Relaxed surfaces of AlFe2Rh3 (P-3m1)

Miller indices refer to the conventional cell with roughly a = 4.2 Å, c = 5.2 Å. A slab's termination, or an adsorbate's site, needn't be the most stable one. Unless it was free, the lattice is the bulk crystal's, which may come from another functional.

A (11-20) slab (5 Al, 10 Fe and 15 Rh atoms, net moment 43.5 μB), relaxed in r2SCAN:
30
Lattice="5.1667 0 0 0 7.328 0 0 0 22.8016" pbc="T T F"
Al 0 0 7.137
Fe 1.709 2.442 7.123
Fe 3.457 4.886 7.123
Rh 2.583 0 7.283
Rh 4.296 2.455 7.293
Rh 0.871 4.873 7.293
Rh 0.875 1.226 9.312
Fe 3.46 1.216 9.262
Al 0 3.664 9.291
Rh 2.583 3.664 9.292
Fe 1.707 6.112 9.262
Rh 4.292 6.102 9.312
Al 0 0 11.401
Rh 2.583 0 11.401
Fe 1.722 2.442 11.401
Rh 4.298 2.444 11.401
Rh 0.869 4.884 11.401
Fe 3.445 4.886 11.401
Rh 0.875 1.226 13.49
Fe 3.46 1.216 13.54
Al 0 3.664 13.51
Rh 2.583 3.664 13.509
Fe 1.707 6.112 13.54
Rh 4.292 6.102 13.49
Rh 2.583 0 15.519
Rh 4.296 2.455 15.509
Rh 0.871 4.873 15.509
Al 0 0 15.664
Fe 1.709 2.442 15.679
Fe 3.457 4.886 15.679

A (01-12) slab (5 Al, 10 Fe and 15 Rh atoms, net moment 43.5 μB), relaxed in r2SCAN:
30
Lattice="4.2308 0 0 0 8.9663 0 0 0 22.7982" pbc="T T F"
Fe 2.115 0.038 7.144
Fe 2.115 2.983 7.101
Al 2.115 5.996 7.117
Rh 0 1.512 7.296
Rh 0 4.488 7.281
Rh 0 7.499 7.272
Fe 0 5.999 9.243
Al 0 0.011 9.286
Rh 2.115 1.515 9.29
Fe 0 2.992 9.269
Rh 2.115 4.491 9.3
Rh 2.115 7.483 9.311
Fe 2.115 0.019 11.395
Rh 0 1.49 11.411
Al 2.115 2.995 11.399
Rh 0 4.499 11.387
Fe 2.115 5.97 11.404
Rh 0 7.478 11.399
Rh 2.115 1.498 13.498
Fe 0 2.997 13.529
Rh 2.115 4.474 13.509
Al 0 5.978 13.512
Rh 2.115 7.473 13.487
Fe 0 8.957 13.555
Rh 0 1.501 15.517
Rh 0 4.477 15.502
Rh 0 7.456 15.526
Fe 2.115 3.006 15.698
Fe 2.115 5.951 15.655
Al 2.115 8.959 15.682

A (10-10) slab (3 Al, 6 Fe and 9 Rh atoms, net moment 26.4 μB), relaxed in r2SCAN with the first 6 atoms held:
18
Lattice="4.2308 0 0 0 5.1667 0 0 0 24.1107" pbc="T T F"
Al 2.115 0 10.834
Rh 2.115 2.583 10.834
Rh 0 0.868 12.055
Fe 0 3.452 12.055
Fe 2.115 1.714 13.277
Rh 2.115 4.298 13.277
Al 0 5.142 7.31
Rh 0 2.581 7.355
Fe 2.115 3.467 8.239
Rh 2.115 0.813 8.434
Fe 0 1.701 9.6
Rh 0 4.276 9.682
Al 0 0.035 14.473
Rh 0 2.604 14.46
Rh 2.115 0.95 15.714
Fe 2.115 3.458 15.829
Rh 0 4.33 16.724
Fe 0 1.8 16.872

A (0001) slab (2 Al, 4 Fe and 6 Rh atoms, net moment 17.8 μB), relaxed in r2SCAN with the first 4 atoms held:
12
Lattice="4.2308 0 0 -2.1154 3.664 0 0 0 23.8275" pbc="T T F"
Al 0 0 10.622
Rh 0 2.443 11.491
Fe 2.115 1.221 12.337
Rh 0 0 13.206
Fe 2.115 1.221 7.314
Rh 0 0 8.129
Fe 0 2.443 8.76
Rh 2.115 1.221 9.768
Fe 0 2.443 14.101
Rh 2.115 1.221 14.884
Al 0 0 15.829
Rh 0 2.443 16.474
